Relaxed surfaces of La4GeTe3 (Cmmm)

Miller indices refer to the conventional cell with roughly a = 9.0 Å, b = 12.7 Å, c = 4.5 Å. A slab's termination, or an adsorbate's site, needn't be the most stable one. Unless it was free, the lattice is the bulk crystal's, which may come from another functional.

A (010) slab (2 Ge, 8 La and 6 Te atoms), relaxed in PBEsol with the first 8 atoms held:
16
Lattice="4.4658 0 0 0 9.0381 0 0 0 25.298" pbc="T T F"
Te 2.233 0 11.13
La 0 2.427 11.13
Ge 2.233 4.519 11.13
La 0 6.611 11.13
La 2.233 4.519 14.168
Te 0 2.26 14.304
Te 0 6.779 14.304
La 2.233 0 14.439
Te 0 2.253 7.781
Te 0 6.785 7.781
La 2.233 0 8.096
La 2.233 4.519 8.229
Ge 2.233 0 17.415
La 0 2.085 17.412
La 0 6.953 17.412
Te 2.233 4.519 17.538

A (201) slab (4 Ge, 16 La and 12 Te atoms), relaxed in PBEsol:
32
Lattice="8.9815 0 0 0.0071 8.9815 0 0 0 25.405" pbc="T T F"
Te 5.622 1.13 7.744
Te 1.134 5.621 7.744
Te 1.115 1.115 7.859
Ge 5.647 5.642 8.016
La 7.767 3.477 8.073
La 3.483 7.764 8.073
La 7.769 7.763 8.071
La 3.455 3.453 8.206
La 5.539 5.535 11.044
La 5.531 1.237 11.091
Ge 3.383 3.38 11.142
Te 7.881 3.381 11.149
La 1.242 5.53 11.091
Te 3.387 7.878 11.149
La 1.232 1.231 11.205
Te 7.883 7.877 11.151
La 3.315 3.313 14.2
Ge 1.165 1.164 14.263
Te 5.648 1.163 14.256
La 7.998 3.306 14.314
Te 1.168 5.648 14.256
Te 5.653 5.648 14.254
La 3.313 7.996 14.314
La 7.997 7.991 14.361
La 1.092 1.091 17.199
La 5.762 1.067 17.332
La 1.072 5.761 17.332
La 5.767 5.763 17.334
Ge 7.89 7.883 17.389
Te 3.432 3.429 17.546
Te 7.907 3.414 17.661
Te 3.42 7.904 17.661
